Relaxed surfaces of CaBe3O4 (P-62c)

Miller indices refer to the conventional cell with roughly a = 4.5 Å, c = 8.7 Å. A slab's termination, or an adsorbate's site, needn't be the most stable one. Unless it was free, the lattice is the bulk crystal's, which may come from another functional.

A (0001) slab (12 Be, 4 Ca and 16 O atoms), relaxed in r2SCAN with the first 16 atoms held:
32
Lattice="4.543 0 0 -2.2715 3.9343 0 0 0 30.888" pbc="T T F"
Be 2.271 1.311 11.868
Be 0 0 12.483
O 1.524 0 12.483
O -0.762 1.32 12.483
O 1.51 2.615 12.483
Be 0 2.623 13.099
Ca 2.271 1.311 14.662
O 0 2.623 14.662
Be 0 2.623 16.226
Be 0 0 16.841
O 1.524 0 16.841
O -0.762 1.32 16.841
O 1.51 2.615 16.841
Be 2.271 1.311 17.457
O 2.271 1.311 19.02
Ca 0 2.623 19.02
Be 0 2.623 7.816
Be 0 0 8.065
O -0.731 1.332 8.141
O 1.483 2.635 8.141
O -0.752 3.901 8.141
Be 2.271 1.311 8.662
O 2.271 1.311 10.293
Ca 0 2.623 10.385
Be 2.271 1.311 20.571
Be 0 0 21.211
O 1.527 0.004 21.205
O 3.776 1.32 21.205
O 1.512 2.61 21.205
Be 0 2.623 21.878
Ca 2.271 1.311 23.229
O 0 2.623 23.441

A (10-10) slab (18 Be, 6 Ca and 24 O atoms), relaxed in r2SCAN with the first 16 atoms held:
48
Lattice="4.543 0 0 0 8.7157 0 0 0 25.5281" pbc="T T F"
O 3.781 0 11.444
O 3.781 4.358 11.444
Ca 2.271 2.179 11.453
Be 2.271 4.973 11.453
O 2.271 6.537 11.453
Be 2.271 8.1 11.453
Be 0 0 12.764
O 1.524 0 12.764
Be 0 4.358 12.764
O 1.524 4.358 12.764
O 3.781 0 14.084
Be 2.271 0.616 14.075
O 2.271 2.179 14.075
Be 2.271 3.742 14.075
O 3.781 4.358 14.084
Ca 2.271 6.537 14.075
O 1.427 0.404 7.536
O 1.427 3.954 7.536
Ca 0.047 2.179 7.77
Be 0.378 5.049 7.89
Be 0.378 8.025 7.89
O 0.552 6.537 8.057
Be 2.277 0.098 8.767
Be 2.277 4.26 8.767
O 3.798 4.371 8.791
O 3.798 8.703 8.791
O 1.53 0.061 10.147
O 1.53 4.297 10.147
Be 4.537 0.613 10.15
O 4.445 2.179 10.159
Be 4.537 3.745 10.15
Ca 0.002 6.537 10.279
Ca 0.002 2.179 15.249
O 1.53 4.418 15.381
Be 4.537 4.971 15.378
O 4.445 6.537 15.369
Be 4.537 8.103 15.378
O 1.53 8.655 15.381
O 3.798 0.013 16.737
O 3.798 4.345 16.737
Be 2.277 4.456 16.761
Be 2.277 8.618 16.761
O 0.552 2.179 17.471
Be 0.378 0.691 17.638
Be 0.378 3.667 17.638
Ca 0.047 6.537 17.758
O 1.427 4.762 17.992
O 1.427 8.312 17.992

A (10-12) slab (24 Be, 8 Ca and 32 O atoms), relaxed in r2SCAN with the first 25 atoms held:
64
Lattice="4.543 0 0 0 11.7422 0 0 0 26.7011" pbc="T T F"
O 1.51 1.483 11.391
O 3.781 7.354 11.391
Be 0 1.934 11.81
Ca 2.271 3.973 11.884
O 0 9.844 11.884
Be 2.271 0.598 12.371
O 3.795 0.598 12.371
Be 0 6.469 12.371
O 1.524 6.469 12.371
O 0 3.094 12.858
Ca 2.271 8.965 12.858
Be 0 11.005 12.932
O 3.781 5.585 13.351
O 1.51 11.456 13.351
Be 2.271 6.047 13.757
Be 0 4.255 13.905
O 1.51 4.717 14.312
O 3.781 10.588 14.312
Be 2.271 11.04 14.73
Ca 0 1.337 14.804
O 2.271 7.208 14.804
Be 2.271 3.833 15.291
O 3.795 3.833 15.291
Be 0 9.704 15.291
O 1.524 9.704 15.291
O 3.918 11.023 7.85
Be 0.083 9.792 8.239
Be 2.464 11.187 8.195
O 1.608 9.828 8.331
O 3.925 4.441 8.691
O 2.108 0.589 9.125
Be 2.487 4.518 9.156
Ca 4.506 6.513 9.219
O 3.89 8.794 9.25
Be 2.351 8.975 9.339
Be 0.076 3.313 9.427
O 1.605 3.331 9.579
O 2.128 5.869 9.824
Ca 0.013 0.123 9.914
Be 2.278 1.883 9.981
O 3.826 2.34 10.359
O 1.583 8.315 10.501
Be 0.046 8.712 10.82
Be 2.253 6.951 10.985
Ca 4.455 6.317 15.546
O 2.109 0.54 15.676
Be 2.3 8.397 15.878
O 3.888 8.623 16.153
O 1.53 3.058 16.356
Be 4.492 3.304 16.737
Be 2.286 1.597 16.816
O 3.852 1.879 17.064
O 1.637 8.118 17.404
Be 0.097 8.186 17.434
Ca 2.12 10.752 17.612
O 4.363 11.031 17.817
Be 0.147 0.783 17.854
O 4.283 4.298 17.977
O 3.925 6.953 18.057
O 1.588 1.247 18.236
Be 2.375 6.967 18.198
Be 0.206 5.67 18.447
Ca 2.144 3.552 18.535
O 1.667 5.798 18.825

A (20-23) slab (42 Be, 14 Ca and 56 O atoms), relaxed in r2SCAN with the first 41 atoms held:
112
Lattice="4.543 0 0 2.2715 21.0514 0 0 0 27.2366" pbc="T T F"
Ca 2.271 9.756 11.44
Be 4.543 16.865 11.502
O 1.51 12.291 11.582
O 6.052 17.38 11.84
O 2.271 19.915 11.983
Be 2.271 1.403 12.118
O 3.795 1.403 12.118
O 4.543 3.942 12.254
O 3.781 6.477 12.397
Be 2.271 6.991 12.735
O 3.781 11.565 12.654
Ca 4.543 14.1 12.797
Be 4.543 0.158 12.859
Be 2.271 16.64 12.933
O 3.795 16.64 12.933
Be 2.271 12.07 13.006
Be 4.543 5.237 13.131
Ca 4.543 19.179 13.068
O 1.51 0.663 13.211
O 1.51 5.751 13.469
O 2.271 8.286 13.611
O 1.524 10.825 13.747
Be 4.543 10.825 13.747
O 2.271 13.365 13.883
O 6.052 15.9 14.026
O 6.052 20.988 14.283
Ca 4.543 2.472 14.426
Be 4.543 16.414 14.364
Be 2.271 9.58 14.488
Be 2.271 0.442 14.635
Be 2.271 5.011 14.562
O 3.795 5.011 14.562
Ca 4.543 7.551 14.697
O 3.781 10.085 14.84
Be 2.271 14.659 14.759
O 3.781 15.174 15.098
O 4.543 17.709 15.24
Be 2.271 20.248 15.376
O 3.795 20.248 15.376
O 2.271 1.736 15.512
O 1.51 4.271 15.654
O 6.16 20.551 7.871
O 3.983 4.744 8.013
Ca 4.525 6.883 8.071
Be 4.716 20.789 8.215
Be 2.523 4.934 8.394
Be 2.329 19.379 8.415
O 2.123 6.405 8.526
O 3.853 19.471 8.533
Be 4.686 3.753 8.899
O 2.106 1.004 8.982
O 1.674 3.829 9.072
O 1.49 8.822 9.214
O 6.145 18.476 9.51
Be 2.329 2.428 9.619
O 1.648 14.071 9.562
Be 4.609 18.691 9.592
Be 2.209 7.515 9.7
Ca 4.559 0.622 9.767
Be 4.703 9.116 9.813
Ca 2.242 16.2 9.837
O 3.899 2.833 9.889
Be 4.754 14.187 10.026
O 3.796 7.805 10.069
Be 2.322 13.054 10.475
O 3.855 13.065 10.563
O 4.41 15.607 10.556
O 4.408 10.292 10.661
O 3.841 18.141 10.807
O 1.578 2.292 11.12
Be 2.319 18.632 11.082
O 1.538 7.056 11.205
Be 4.548 7.101 11.236
Be 4.544 11.737 11.247
Be 4.571 2.666 11.387
Ca 2.237 4.584 11.375
Be 4.498 4.673 16.044
O 1.558 9.437 16.003
Ca 2.263 11.756 15.995
Ca 2.209 16.985 16.039
Be 4.569 19.048 16.139
Be 4.528 9.877 16.312
Be 4.562 14.538 16.263
O 6.099 14.621 16.275
Be 2.315 2.994 16.416
O 6.152 19.316 16.39
O 3.861 3.353 16.647
O 3.876 8.467 16.867
Be 2.335 8.493 17.002
O 4.3 11.289 17.005
O 4.314 5.874 17.076
O 3.849 13.91 17.442
Be 4.721 7.3 17.46
Ca 2.154 0.582 17.576
Be 4.705 2.368 17.573
Be 2.262 14.199 17.689
Be 2.362 19.04 17.711
O 3.9 18.962 17.681
O 4.396 0.878 17.768
Ca 2.155 5.201 17.768
O 1.639 7.447 17.846
O 1.603 2.884 17.866
Be 4.594 12.384 18.045
O 1.626 12.712 18.172
O 6.188 17.872 18.467
Be 4.641 17.952 18.625
O 2.042 15.225 18.93
Be 2.611 12.255 19.144
Be 2.47 16.693 19.09
Ca 4.427 14.72 19.513
O 3.924 16.922 19.452
O 3.95 12.417 19.593
